Relaxed structures from a DFT study of these cases:
- an O vacancy with added S near the interface of amorphous SiO2 on amorphous InGaZnO4 (model 2)
- an O vacancy near the interface of amorphous SiO2 on amorphous InGaZnO4 (model 2)

They can include metastable forms and reference structures, such as a clean host or a free molecule. Learned potentials proposed many of the starting structures, and made any amorphous part.

A periodic cell (Ga20In20O149SSi35Zn20, charge +2), relaxed in r2SCAN:
245
Lattice="11 0 0 0 11 0 0 0 26.7144" pbc="T T T"
In 8.351 5.738 0.042
In 10.995 9.054 0.087
Zn 9.005 1.188 0.225
O 6.972 1.448 0.179
O 3.523 9.062 0.173
O 7.222 3.939 0.546
Zn 10.717 3.534 0.601
O 6.705 6.896 0.747
Zn 5.866 0.145 0.934
O 6.791 9.474 0.916
Ga 2.55 10.532 1.119
O 9.73 10.594 1.063
Zn 2.648 7.585 1.245
O 9.745 7.893 1.363
Zn 2.333 2.554 1.689
O 3.928 6.244 1.675
O 4.225 0.067 1.812
O 9.536 2.431 1.806
O 1.435 9.2 1.83
O 1.01 4.079 2.014
O 9.068 5.353 2.071
O 1.62 0.856 2.215
Zn 10.688 6.564 2.338
In 8.438 9.236 2.305
Zn 10.536 0.751 2.48
In 7.869 3.442 2.581
In 5.702 6.646 2.572
O 1.475 6.855 2.913
O 3.485 3.306 2.973
In 2.801 5.239 3.159
O 6.59 2.026 3.413
O 7.443 7.639 3.459
Ga 4.567 10.259 3.468
O 6.738 5.07 3.63
Ga 1.594 8.601 3.648
O 8.952 10.859 3.556
O 3.507 8.769 3.71
In 0.028 3.612 3.778
Ga 8.478 5.99 3.818
O 6.378 10.194 3.764
Zn 4.782 2.388 4.006
O 0.104 1.621 4.231
Zn 1.901 0.862 4.321
O 9.118 4.062 4.396
O 4.414 6.244 4.39
O 10.059 6.73 4.407
O 3.858 0.611 4.52
Ga 7.313 0.692 4.48
O 0.86 10.023 4.632
O 1.509 4.661 5.045
Zn 6.887 8.657 5.125
Zn 10.024 10.991 5.191
Ga 5.709 5.141 5.311
Ga 3.695 7.705 5.419
O 1.762 7.783 5.527
O 4.548 3.631 5.594
O 8.644 1.317 5.696
O 5.029 8.994 5.941
O 8.384 9.532 6.031
Ga 2.732 3.641 6.09
In 0.206 6.328 6.125
O 6.614 6.738 6.12
O 6.202 0.943 6.226
O 2.251 1.838 6.181
In 9.011 3.285 6.42
O 7.011 4.232 6.398
In 4.345 0.004 6.514
Ga 1.077 9.465 6.47
O 10.954 10.976 6.916
O 3.936 6.663 6.988
O 9.509 5.334 7.094
Zn 6.106 2.693 7.215
O 2.678 9.892 7.242
Ga 7.714 5.818 7.311
Zn 7.864 0.427 7.356
Ga 0.828 1.517 7.374
O 10.841 3.052 7.438
O 10.854 8.323 7.448
Zn 5.516 7.729 7.489
Ga 9.027 8.829 7.578
O 2.768 4.1 7.864
O 7.974 2.311 8.14
O 1.029 6.087 8.175
Ga 2.916 5.962 8.318
O 8.17 7.406 8.375
O 4.41 0.626 8.562
Zn 3.321 2.465 8.794
Zn 0.054 4.471 8.775
O 8.343 10.131 8.751
O 5.322 3.043 8.944
O 1.654 1.422 9.015
O 5.382 8.775 9.01
O 7.155 5.245 9.051
Ga 0.631 7.826 9.231
In 3.493 9.732 9.171
O 2.538 7.769 9.521
O 4.137 5.8 9.732
Ga 8.588 2.687 9.83
Ga 5.584 4.661 9.77
Ga 8.692 6.161 9.832
O 0.476 9.585 10.021
Zn 9.795 10.567 10.011
O 9.976 1.5 10.073
O 9.446 4.383 10.172
O 10.304 7.067 10.237
In 6.959 8.902 10.32
In 5.216 1.337 10.477
Ga 0.704 1.977 10.479
O 0.992 3.824 10.748
O 3.538 2.575 10.767
O 3.475 10.621 11.047
O 7.385 2.119 11.134
Ga 3.658 7.114 11.097
O 7.858 7.09 11.207
O 6.063 10.617 11.308
O 8.697 9.704 11.48
Ga 2.694 3.945 11.606
In 1.544 10.125 11.731
O 5.292 7.894 11.814
S 5.524 4.507 12.032
Zn 10.548 4.644 11.952
O 0.897 1.111 12.065
O 2.849 5.742 12.159
In 9.656 7.956 12.252
O 2.7 8.301 12.261
In 7.62 0.317 12.462
O 10.783 6.308 12.826
In 4.374 9.656 12.768
Zn 7.204 3.258 12.866
In 6.712 6.505 12.877
Zn 1.475 7.047 13.186
O 0.307 9.068 13.287
O 2.595 3.451 13.37
O 6.261 1.739 13.515
O 8.232 4.774 13.538
O 10.412 3.446 13.638
O 9.02 0.686 13.823
O 2.446 10.51 13.777
In 1.024 2.073 13.882
O 8.171 7.675 13.859
In 3.546 5.09 14.205
O 5.607 10.42 14.218
O 5.28 6.354 14.467
Si 1.152 9.856 14.477
Si 9.276 4.103 14.629
Si 5.656 0.935 14.801
O 0.21 0.092 14.981
O 2.251 6.534 15.035
Si 9.569 0.008 15.153
O 4.215 1.536 15.25
O 8.3 3.043 15.399
Si 8.201 8.15 15.417
O 9.024 9.524 15.411
O 1.708 2.498 15.706
O 4.041 8.311 15.73
O 1.436 8.906 15.735
O 9.947 4.976 15.825
Si 5.317 7.316 15.804
O 6.646 8.197 15.889
O 6.662 1.108 16.072
Si 3.223 2.434 16.148
O 3.936 4.008 16.129
Si 2.533 7.774 16.072
O 9.268 0.858 16.48
Si 8.024 1.878 16.501
O 8.926 7.208 16.48
O 5.121 6.254 17.007
Si 9.446 5.832 17.123
Si 4.679 4.761 17.433
O 2.483 7.488 17.643
O 3.191 1.98 17.681
O 5.946 3.899 17.854
O 8.257 5.084 17.92
O 8.013 2.448 18.003
O 10.582 6.186 18.209
O 0.764 0.793 18.417
Si 7.421 3.847 18.53
O 3.642 4.817 18.641
Si 2.038 1.78 18.798
Si 2.568 7.915 19.209
O 1.408 3.189 19.278
O 9.875 9.784 19.279
O 2.986 9.454 19.451
Si 10.866 0.066 19.575
Si 10.867 6.555 19.771
O 1.142 7.535 19.843
O 2.914 1.078 19.971
O 3.668 7.042 19.985
O 7.384 3.864 20.138
Si 3.807 5.452 20.135
O 9.932 1.147 20.368
O 0.131 5.146 20.549
O 9.693 7.435 20.479
Si 2.566 10.603 20.528
Si 9.299 9.002 20.629
O 0.968 10.523 20.644
Si 1.275 3.997 20.674
O 5.272 5.241 20.704
O 2.671 4.748 21.033
O 7.706 9.063 20.991
Si 6.503 4.463 21.363
Si 9.401 0.604 21.81
O 1.018 2.873 21.813
O 7.779 0.553 21.93
O 9.828 9.992 21.865
O 3.192 10.469 21.986
O 7.357 5.509 22.222
Si 7.243 10.028 22.241
O 5.878 3.281 22.271
O 5.653 9.893 22.346
O 10.047 1.533 22.962
Si 4.394 10.624 23.026
Si 0.471 2.274 23.194
O 4.846 1.13 23.385
O 9.607 4.973 23.409
O 8.856 7.405 23.404
Si 8.26 5.887 23.499
Si 5.293 2.652 23.614
O 7.829 9.727 23.74
O 1.384 1.222 24.055
O 3.942 3.39 24.2
O 0.479 3.486 24.259
O 0.919 6.028 24.3
Si 8.867 8.677 24.403
O 3.889 9.944 24.402
Si 10.77 4.899 24.499
O 6.441 2.816 24.768
O 3.197 7.371 24.835
O 7.514 5.634 24.887
O 10.286 9.23 24.888
Si 2.034 6.393 25.41
Si 3.994 8.677 25.383
O 5.575 8.33 25.471
Si 1.193 1.281 25.669
Si 3.449 3.546 25.725
O 8.17 8.163 25.815
O 2.729 4.977 25.941
O 10.213 4.923 26.053
O 10.772 1.837 26.224
O 2.364 2.38 26.283
O 1.516 10.83 26.308
Si 6.341 2.901 26.38
O 1.279 7.171 26.618
Si 6.739 8.242 26.551
O 4.74 3.186 26.691

A periodic cell (Ga20In20O149SSi35Zn20, charge +1, net moment 1 μB), relaxed in r2SCAN:
245
Lattice="11 0 0 0 11 0 0 0 26.7144" pbc="T T T"
In 8.364 5.738 0.063
In 10.985 9.036 0.093
Zn 8.996 1.176 0.234
O 6.96 1.436 0.165
O 3.514 9.068 0.156
O 7.221 3.93 0.544
Zn 10.714 3.519 0.61
O 6.705 6.887 0.742
Zn 5.861 0.136 0.937
O 6.781 9.461 0.916
Ga 2.535 10.526 1.119
O 9.702 10.57 1.052
Zn 2.654 7.572 1.234
O 9.732 7.85 1.345
Zn 2.34 2.555 1.701
O 3.94 6.238 1.676
O 4.22 0.055 1.807
O 9.528 2.412 1.795
O 1.423 9.19 1.823
O 1.002 4.075 2.016
O 9.059 5.329 2.083
O 1.619 0.856 2.192
Zn 10.691 6.543 2.343
In 8.446 9.219 2.295
Zn 10.567 0.753 2.456
In 7.878 3.432 2.587
In 5.707 6.638 2.576
O 1.472 6.839 2.926
O 3.491 3.316 2.98
In 2.811 5.244 3.166
O 6.593 2.016 3.409
O 7.447 7.632 3.459
Ga 4.563 10.255 3.465
O 6.74 5.062 3.64
Ga 1.585 8.587 3.636
O 8.959 10.851 3.556
O 3.496 8.772 3.713
In 0.044 3.607 3.794
Ga 8.479 5.978 3.828
O 6.377 10.185 3.752
Zn 4.79 2.397 4.008
Zn 1.909 0.855 4.295
O 0.123 1.627 4.255
O 9.125 4.048 4.404
O 4.421 6.251 4.395
O 10.055 6.719 4.417
O 3.864 0.614 4.508
Ga 7.304 0.678 4.48
O 0.841 10.011 4.621
O 1.517 4.653 5.064
Zn 6.88 8.653 5.124
Zn 10.052 0.024 5.163
Ga 5.711 5.14 5.319
Ga 3.693 7.714 5.422
O 1.759 7.782 5.529
O 4.555 3.634 5.602
O 8.648 1.298 5.683
O 5.025 9.004 5.94
O 8.362 9.53 6.04
Ga 2.741 3.631 6.107
In 0.212 6.318 6.128
O 6.617 6.731 6.127
O 6.206 0.941 6.22
O 2.3 1.82 6.22
In 9.027 3.273 6.425
O 7.021 4.223 6.4
In 4.323 0.03 6.508
Ga 1.07 9.457 6.461
O 10.951 10.977 6.898
O 3.937 6.671 6.988
O 9.515 5.323 7.102
Zn 6.119 2.688 7.232
O 2.669 9.889 7.236
Zn 7.858 0.406 7.35
Ga 7.717 5.806 7.317
Ga 0.849 1.503 7.377
O 10.866 3.046 7.432
O 10.85 8.322 7.445
Zn 5.519 7.733 7.487
Ga 9.022 8.821 7.574
O 2.779 4.107 7.875
O 8.006 2.293 8.127
O 1.034 6.089 8.177
Ga 2.925 5.963 8.32
O 8.174 7.396 8.372
O 4.416 0.618 8.553
Zn 3.31 2.458 8.795
Zn 0.068 4.463 8.777
O 8.346 10.121 8.755
O 1.645 1.388 9.028
O 5.351 3.03 8.963
O 5.387 8.768 9.014
O 7.16 5.239 9.059
Ga 0.632 7.821 9.228
In 3.499 9.733 9.161
O 2.543 7.771 9.521
O 4.153 5.81 9.728
Ga 8.596 2.682 9.824
Ga 5.585 4.65 9.778
Ga 8.7 6.157 9.831
O 0.479 9.578 10.02
Zn 9.802 10.559 10.005
O 9.974 1.49 10.092
O 9.454 4.378 10.167
O 10.311 7.059 10.236
In 6.961 8.899 10.326
In 5.21 1.339 10.469
Ga 0.705 1.966 10.482
O 0.989 3.816 10.747
O 3.535 2.573 10.77
O 3.481 10.623 11.039
O 7.396 2.119 11.132
Ga 3.66 7.114 11.095
O 7.868 7.086 11.207
O 6.07 10.623 11.311
O 8.703 9.698 11.48
Ga 2.693 3.938 11.602
In 1.554 10.12 11.726
O 5.3 7.893 11.815
S 5.522 4.513 12.047
Zn 10.561 4.662 11.951
O 0.901 1.104 12.072
O 2.833 5.741 12.138
In 9.67 7.947 12.25
O 2.709 8.302 12.267
In 7.648 0.331 12.438
In 4.384 9.661 12.755
Zn 7.199 3.262 12.857
O 10.768 6.305 12.866
In 6.723 6.501 12.874
Zn 1.475 7.032 13.172
O 0.304 9.087 13.28
O 2.594 3.459 13.373
O 6.288 1.723 13.519
O 10.413 3.435 13.638
O 8.23 4.77 13.559
O 9.022 0.662 13.839
O 2.452 10.516 13.78
In 1.035 2.074 13.881
O 8.167 7.688 13.861
In 3.572 5.098 14.17
O 5.59 10.409 14.233
O 5.295 6.367 14.473
Si 1.157 9.857 14.471
Si 9.281 4.092 14.63
Si 5.667 0.925 14.797
O 0.219 0.086 15.001
O 2.275 6.523 15.03
O 4.232 1.55 15.241
Si 9.58 10.993 15.166
O 8.312 3.032 15.411
Si 8.206 8.145 15.421
O 9.047 9.507 15.441
O 1.715 2.484 15.711
O 4.049 8.315 15.747
O 1.442 8.893 15.723
O 9.961 4.954 15.835
Si 5.327 7.325 15.81
O 6.655 8.206 15.908
O 6.666 1.095 16.077
Si 3.234 2.441 16.136
O 3.943 4.016 16.121
Si 2.541 7.766 16.061
O 9.272 0.844 16.494
Si 8.028 1.865 16.503
O 8.92 7.183 16.476
O 5.134 6.258 17.014
Si 9.454 5.816 17.121
Si 4.686 4.763 17.422
O 2.48 7.48 17.636
O 3.211 1.99 17.675
O 5.952 3.9 17.851
O 8.273 5.071 17.934
O 8.009 2.434 18.009
O 10.59 6.184 18.205
O 0.778 0.793 18.404
Si 7.424 3.837 18.531
O 3.652 4.816 18.636
Si 2.053 1.782 18.782
Si 2.573 7.91 19.197
O 1.418 3.187 19.271
O 9.89 9.781 19.267
O 2.991 9.451 19.437
Si 10.877 0.066 19.56
Si 10.876 6.551 19.765
O 1.151 7.532 19.842
O 2.926 1.076 19.956
O 3.674 7.042 19.978
O 7.381 3.855 20.141
Si 3.816 5.451 20.128
O 9.94 1.146 20.35
O 0.14 5.142 20.544
O 9.703 7.434 20.473
Si 2.576 10.603 20.512
Si 9.312 9.002 20.617
O 0.979 10.526 20.632
Si 1.285 3.992 20.669
O 5.279 5.244 20.704
O 2.679 4.747 21.027
O 7.718 9.062 20.976
Si 6.502 4.455 21.366
Si 9.409 0.604 21.794
O 1.029 2.868 21.806
O 7.787 0.552 21.91
O 9.839 9.994 21.851
O 3.206 10.469 21.968
O 7.353 5.492 22.236
Si 7.255 10.025 22.228
O 5.866 3.271 22.263
O 5.665 9.888 22.328
O 10.05 1.536 22.944
Si 4.404 10.615 23.015
Si 0.477 2.271 23.189
O 4.859 1.117 23.38
O 9.609 4.97 23.41
O 8.844 7.4 23.396
Si 8.26 5.881 23.511
Si 5.292 2.643 23.613
O 7.843 9.731 23.724
O 1.382 1.214 24.047
O 3.937 3.374 24.193
O 0.483 3.483 24.249
O 0.919 6.02 24.293
Si 8.868 8.671 24.399
O 3.891 9.927 24.379
Si 10.771 4.893 24.502
O 6.44 2.817 24.763
O 3.196 7.364 24.824
O 7.527 5.63 24.904
O 10.291 9.209 24.883
Si 2.035 6.386 25.405
Si 3.989 8.672 25.377
O 5.569 8.319 25.466
Si 1.187 1.27 25.666
Si 3.443 3.533 25.72
O 8.159 8.17 25.806
O 2.732 4.968 25.928
O 10.218 4.91 26.053
O 10.763 1.828 26.21
O 2.358 2.371 26.272
O 1.507 10.818 26.296
Si 6.34 2.896 26.378
Si 6.731 8.234 26.549
O 1.28 7.158 26.613
O 4.737 3.177 26.682

A periodic cell (Ga20In20O149SSi35Zn20), relaxed in r2SCAN:
245
Lattice="11 0 0 0 11 0 0 0 26.7144" pbc="T T T"
In 8.396 5.776 0.099
O 3.511 9.045 0.143
In 10.98 9.016 0.068
Zn 9.013 1.142 0.236
O 6.976 1.439 0.157
O 7.234 3.943 0.54
Zn 10.713 3.499 0.615
O 6.703 6.902 0.74
O 6.784 9.477 0.906
Zn 5.888 0.169 0.999
O 9.731 10.528 0.997
Ga 2.53 10.507 1.104
Zn 2.653 7.554 1.235
O 9.71 7.787 1.29
Zn 2.336 2.531 1.723
O 3.943 6.226 1.679
O 4.213 0.036 1.794
O 9.524 2.394 1.791
O 1.424 9.161 1.806
O 1.002 4.056 2.017
O 9.063 5.308 2.102
O 1.608 0.831 2.16
In 8.469 9.214 2.267
Zn 10.548 0.71 2.448
Zn 10.684 6.542 2.36
In 7.874 3.418 2.587
In 5.706 6.638 2.583
O 1.468 6.819 2.931
O 3.519 3.313 2.953
In 2.815 5.227 3.173
O 6.58 1.981 3.357
O 7.449 7.622 3.454
Ga 4.54 10.245 3.461
O 8.908 10.806 3.54
O 6.731 5.049 3.644
Ga 1.597 8.573 3.632
O 3.503 8.74 3.697
In 0.03 3.593 3.791
Ga 8.47 5.965 3.841
O 6.341 10.172 3.751
Zn 4.794 2.378 4.01
O 0.136 1.622 4.247
Zn 1.893 0.813 4.266
Ga 7.334 0.652 4.436
O 9.119 4.054 4.411
O 4.417 6.24 4.401
O 10.044 6.724 4.425
O 3.837 0.611 4.487
O 0.887 9.998 4.608
Zn 10.053 0.079 5.143
O 1.512 4.628 5.067
Zn 6.86 8.663 5.107
Ga 5.702 5.127 5.328
Ga 3.686 7.699 5.431
O 1.757 7.759 5.536
O 4.539 3.625 5.586
O 8.608 1.339 5.655
O 5.001 8.994 5.946
Ga 2.734 3.602 6.114
In 0.21 6.31 6.124
O 6.622 6.721 6.127
O 8.283 9.544 6.094
O 6.158 0.934 6.216
O 2.322 1.787 6.268
In 9.009 3.243 6.428
O 7.003 4.214 6.421
In 4.284 0.044 6.498
Ga 1.055 9.459 6.452
O 10.943 10.947 6.918
O 3.943 6.654 6.999
O 9.515 5.301 7.122
Zn 6.129 2.648 7.242
O 2.66 9.867 7.24
Zn 7.845 0.375 7.29
Ga 7.71 5.79 7.324
Ga 0.841 1.466 7.391
O 10.864 3.018 7.428
O 10.836 8.3 7.441
Zn 5.525 7.737 7.476
Ga 9.015 8.817 7.577
O 2.778 4.094 7.878
O 8.012 2.261 8.141
O 1.032 6.079 8.181
Ga 2.923 5.94 8.32
O 8.177 7.384 8.382
O 4.401 0.6 8.566
Zn 0.021 4.463 8.733
Zn 3.291 2.438 8.798
O 8.339 10.111 8.775
O 5.352 3.011 8.972
O 5.383 8.733 9.033
O 1.625 1.37 9.054
O 7.149 5.237 9.076
Ga 0.629 7.807 9.221
In 3.503 9.716 9.154
O 2.539 7.761 9.531
O 4.136 5.785 9.744
Ga 8.588 2.674 9.822
Ga 5.573 4.631 9.775
Ga 8.695 6.153 9.834
O 0.475 9.559 10.029
Zn 9.815 10.56 9.984
O 9.959 1.486 10.146
O 9.451 4.373 10.168
O 10.316 7.044 10.247
In 6.99 8.918 10.295
In 5.202 1.327 10.456
Ga 0.695 1.967 10.499
O 3.535 2.566 10.781
O 0.985 3.808 10.779
O 3.485 10.605 11.041
O 7.396 2.129 11.147
Ga 3.652 7.109 11.094
O 7.87 7.097 11.209
O 6.081 10.62 11.313
O 8.72 9.702 11.487
Ga 2.692 3.927 11.609
In 1.558 10.113 11.724
O 5.288 7.88 11.828
Zn 10.564 4.667 11.944
O 0.906 1.093 12.087
S 5.521 4.518 12.062
O 2.826 5.735 12.146
In 9.675 7.947 12.245
O 2.703 8.295 12.277
In 7.675 0.344 12.415
In 4.393 9.655 12.745
Zn 7.194 3.262 12.86
O 10.759 6.3 12.884
In 6.716 6.515 12.864
Zn 1.472 7.022 13.171
O 0.303 9.086 13.288
O 2.606 3.456 13.389
O 6.307 1.708 13.529
O 10.416 3.421 13.644
O 8.228 4.759 13.581
O 2.456 10.513 13.789
O 9.012 0.638 13.864
In 1.047 2.071 13.885
O 8.165 7.686 13.866
In 3.593 5.104 14.153
O 5.572 10.397 14.249
O 5.309 6.373 14.487
Si 1.162 9.852 14.473
Si 9.287 4.075 14.636
Si 5.673 0.913 14.798
O 0.224 0.077 15.017
O 2.289 6.517 15.034
O 4.245 1.558 15.24
Si 9.587 10.973 15.182
O 8.324 3.016 15.432
Si 8.21 8.132 15.426
O 9.072 9.481 15.468
O 1.722 2.476 15.722
O 1.448 8.887 15.727
O 9.975 4.934 15.843
Si 5.336 7.329 15.82
O 4.055 8.314 15.766
O 6.662 8.214 15.924
O 6.666 1.078 16.087
Si 3.246 2.447 16.13
O 3.954 4.022 16.121
Si 2.547 7.76 16.062
O 9.272 0.819 16.513
Si 8.03 1.843 16.512
O 8.902 7.151 16.479
O 5.148 6.261 17.027
Si 9.465 5.797 17.123
Si 4.699 4.763 17.421
O 2.48 7.469 17.639
O 3.23 1.997 17.673
O 5.967 3.902 17.849
O 8.003 2.409 18.021
O 8.305 5.042 17.959
O 10.607 6.188 18.197
O 0.794 0.792 18.392
Si 7.432 3.819 18.539
O 3.667 4.808 18.639
Si 2.067 1.784 18.771
Si 2.582 7.904 19.196
O 9.906 9.778 19.249
O 1.427 3.184 19.265
O 3.001 9.445 19.432
Si 10.891 0.065 19.545
Si 10.885 6.548 19.758
O 1.163 7.525 19.849
O 2.939 1.074 19.944
O 3.687 7.037 19.976
O 7.379 3.838 20.148
Si 3.824 5.445 20.129
O 9.951 1.145 20.331
O 0.142 5.136 20.535
O 9.71 7.433 20.458
Si 2.589 10.602 20.503
Si 9.32 9.002 20.6
O 0.991 10.527 20.619
Si 1.288 3.988 20.665
O 5.282 5.235 20.716
O 2.68 4.748 21.022
O 7.726 9.066 20.953
Si 6.498 4.43 21.377
Si 9.416 0.605 21.774
O 1.033 2.861 21.797
O 9.849 9.996 21.827
O 7.793 0.552 21.879
O 3.222 10.473 21.955
Si 7.265 10.026 22.211
O 5.853 3.236 22.252
O 7.342 5.453 22.265
O 5.675 9.881 22.313
O 10.053 1.534 22.926
Si 4.415 10.6 23.013
Si 0.481 2.265 23.184
O 4.878 1.094 23.399
O 9.616 4.979 23.412
O 8.802 7.398 23.369
Si 8.256 5.871 23.529
Si 5.301 2.626 23.622
O 7.866 9.745 23.7
O 1.386 1.208 24.035
O 3.943 3.356 24.19
O 0.48 3.478 24.237
O 0.932 6.004 24.284
Si 8.87 8.663 24.382
O 3.885 9.897 24.358
Si 10.775 4.888 24.507
O 6.456 2.823 24.756
O 3.211 7.339 24.809
O 10.313 9.152 24.839
O 7.553 5.631 24.934
Si 2.048 6.369 25.398
Si 3.992 8.652 25.371
O 5.574 8.318 25.452
Si 1.199 1.258 25.66
Si 3.454 3.516 25.722
O 8.152 8.192 25.789
O 2.743 4.952 25.92
O 10.229 4.901 26.057
O 10.777 1.821 26.197
O 2.372 2.354 26.26
O 1.525 10.799 26.265
Si 6.363 2.902 26.377
Si 6.73 8.249 26.547
O 1.291 7.141 26.599
O 4.755 3.17 26.672

A periodic cell (Ga20In20O149SSi35Zn20, charge +2), relaxed in r2SCAN:
245
Lattice="11 0 0 0 11 0 0 0 26.7144" pbc="T T T"
In 10.994 8.977 0.009
O 3.481 9.078 0.01
In 8.428 5.849 0.146
Zn 9.024 1.101 0.197
O 7.005 1.478 0.171
Zn 10.705 3.483 0.574
O 7.214 3.99 0.599
O 6.67 6.957 0.723
O 6.727 9.502 0.932
Zn 5.877 0.223 0.98
Ga 2.53 10.478 1.026
O 9.73 10.47 0.975
Zn 2.704 7.557 1.149
O 9.711 7.705 1.219
Zn 2.345 2.503 1.654
O 3.929 6.24 1.713
O 9.558 2.366 1.826
O 1.496 9.1 1.791
O 4.202 10.983 1.778
O 1.007 4.018 1.991
O 1.581 0.797 2.09
O 9.073 5.275 2.121
In 8.454 9.128 2.199
Zn 10.687 6.485 2.334
Zn 10.521 0.633 2.403
In 7.849 3.364 2.569
In 5.71 6.625 2.574
O 3.517 3.272 2.911
O 1.435 6.746 2.979
In 2.796 5.173 3.153
O 6.537 1.887 3.294
Ga 4.494 10.195 3.437
O 7.442 7.582 3.46
O 8.857 10.709 3.502
O 6.709 5.01 3.635
Ga 1.631 8.486 3.612
In 10.978 3.448 3.688
Ga 8.456 5.913 3.831
O 3.512 8.689 3.824
O 6.252 10.066 3.876
Zn 4.755 2.304 3.963
Zn 1.843 0.634 4.098
O 0.147 1.508 4.275
Ga 7.294 0.556 4.358
O 9.102 3.96 4.381
O 10.005 6.693 4.438
O 3.742 0.558 4.46
O 4.37 6.181 4.463
O 0.845 9.865 4.575
O 1.494 4.473 5.05
Zn 9.994 10.993 5.102
Zn 6.802 8.576 5.175
Ga 5.686 5.075 5.3
O 8.514 1.23 5.607
O 4.542 3.537 5.579
Ga 3.675 7.608 5.551
O 1.742 7.659 5.616
In 0.231 6.119 6.004
Ga 2.737 3.514 6.127
O 6.589 6.69 6.135
O 6.039 0.869 6.207
O 4.955 8.886 6.208
O 8.211 9.505 6.172
In 8.967 3.101 6.374
O 7.001 4.166 6.38
Ga 0.986 9.333 6.427
O 2.467 1.689 6.532
In 4.185 10.995 6.48
O 10.877 10.838 6.853
O 9.504 5.131 7.027
Zn 6.03 2.619 7.07
Zn 7.694 0.264 7.247
Ga 7.739 5.734 7.242
O 3.913 6.506 7.15
O 2.557 9.85 7.237
Ga 0.817 1.294 7.381
O 10.808 2.815 7.4
Zn 5.501 7.545 7.649
O 10.801 8.341 7.602
Ga 8.974 8.793 7.641
O 2.748 3.994 7.894
O 7.886 2.109 8.109
O 0.908 5.99 8.061
O 8.318 7.238 8.336
Ga 2.737 5.826 8.358
Zn 10.842 4.378 8.591
O 4.423 0.389 8.689
Zn 3.176 2.202 8.695
O 5.249 2.986 8.812
O 6.802 5.49 8.936
O 8.112 9.979 8.869
O 1.536 1.036 9.105
In 3.401 9.603 9.088
Ga 0.49 7.632 9.228
O 5.075 8.232 9.43
Ga 5.35 4.64 9.541
O 2.374 7.645 9.508
Ga 8.499 2.568 9.762
Ga 8.552 6.067 9.832
O 9.182 4.29 9.948
O 3.67 5.429 10.043
Zn 9.549 10.541 10.089
O 9.889 1.419 10.159
In 5.364 1.47 10.328
O 0.948 3.821 10.28
O 10.359 6.635 10.281
Ga 0.613 1.994 10.364
In 6.786 8.922 10.482
O 0.029 9.248 10.49
O 3.489 2.386 10.708
Ga 3.732 7.491 11.04
O 7.33 2.076 11.152
Ga 2.799 4.016 11.151
O 7.855 7.099 11.214
O 3.223 9.5 11.2
O 5.808 10.735 11.412
Zn 0.068 5.131 11.616
O 8.459 9.75 11.597
In 1.381 10.258 11.742
S 5.774 4.689 11.821
O 1.023 1.274 12.026
O 5.407 8.062 12.104
In 9.687 8.058 12.103
O 4.374 4.25 12.512
In 7.489 0.349 12.622
O 1.76 4.419 12.62
O 2.936 6.924 12.592
Zn 7.345 3.369 12.855
O 10.65 6.447 12.93
In 4.531 9.788 12.964
In 6.857 6.666 13.079
O 0.588 9.103 13.403
In 1.02 2.605 13.609
Zn 1.251 7.154 13.56
O 9.147 0.686 13.721
O 6.41 1.972 13.706
O 8.147 4.955 13.678
O 2.695 10.511 13.725
O 10.233 3.482 13.786
O 8.353 7.892 13.902
In 3.379 5.328 14.045
O 5.936 10.602 14.262
O 5.361 6.354 14.539
Si 1.391 10.005 14.549
O 2.605 3.266 14.709
Si 9.228 4.3 14.742
O 0.418 0.261 14.897
Si 5.904 1.083 14.972
Si 9.753 0.177 15.099
O 2.205 6.617 15.272
O 4.431 1.501 15.486
Si 8.347 8.342 15.469
O 9.18 9.725 15.533
O 8.238 3.322 15.597
Si 5.463 7.348 15.844
O 4.164 8.327 15.764
O 6.752 8.306 15.837
Si 3.49 2.723 15.942
O 10.007 5.177 15.872
O 1.673 9.128 15.857
O 6.904 1.179 16.239
O 4.347 4.104 16.202
Si 2.655 7.884 16.212
O 9.53 1.166 16.346
Si 8.221 2.061 16.605
O 9.001 7.388 16.579
O 2.524 2.258 17.113
O 5.386 6.374 17.129
Si 9.566 6.017 17.206
Si 4.949 4.867 17.523
O 2.639 7.627 17.779
O 8.278 2.562 18.132
O 6.177 4.007 18.051
O 8.469 5.221 18.087
O 10.763 6.374 18.225
O 0.592 0.884 18.291
Si 1.855 1.9 18.53
O 3.783 4.883 18.621
Si 7.664 3.952 18.687
O 1.333 3.259 19.222
O 9.943 9.82 19.272
O 2.977 1.152 19.437
Si 2.708 7.987 19.362
Si 10.859 0.152 19.546
O 3.163 9.51 19.603
Si 10.988 6.659 19.82
O 1.262 7.637 19.97
O 3.769 7.039 20.101
Si 3.891 5.436 20.153
O 9.911 1.209 20.339
O 7.598 3.929 20.294
Si 2.683 10.852 20.375
O 9.78 7.498 20.508
O 1.085 10.755 20.545
O 0.201 5.225 20.561
Si 9.359 9.056 20.627
Si 1.293 4.023 20.651
O 5.342 5.148 20.715
O 7.761 9.1 20.947
O 2.727 4.704 20.985
Si 6.564 4.424 21.448
O 3.353 0.055 21.813
Si 9.395 0.66 21.782
O 1.028 2.887 21.773
O 9.895 10.069 21.831
O 7.776 0.586 21.864
O 5.643 9.927 22.21
Si 7.239 10.062 22.174
O 5.937 3.174 22.265
O 7.255 5.505 22.393
O 10.024 1.596 22.931
Si 4.44 10.71 22.946
Si 0.469 2.295 23.16
O 9.575 4.998 23.446
O 8.795 7.435 23.401
O 5.062 1.049 23.61
Si 8.238 5.92 23.595
Si 5.393 2.623 23.665
O 7.825 9.781 23.668
O 1.367 1.22 24.002
O 3.771 9.826 24.121
O 3.992 3.325 24.173
O 0.474 3.492 24.233
O 0.921 6.008 24.264
Si 8.837 8.726 24.375
Si 10.76 4.898 24.509
O 6.53 2.938 24.791
O 3.236 7.298 24.759
O 10.287 9.217 24.817
O 7.563 5.717 25.02
Si 3.966 8.674 25.234
Si 2.064 6.346 25.353
O 5.562 8.418 25.388
Si 1.18 1.249 25.62
Si 3.469 3.492 25.691
O 8.124 8.311 25.803
O 2.752 4.928 25.887
O 10.238 4.913 26.07
O 10.761 1.807 26.184
O 2.373 2.33 26.232
O 1.487 10.783 26.224
Si 6.38 2.949 26.402
Si 6.683 8.305 26.519
O 1.32 7.129 26.566
O 4.755 3.15 26.671
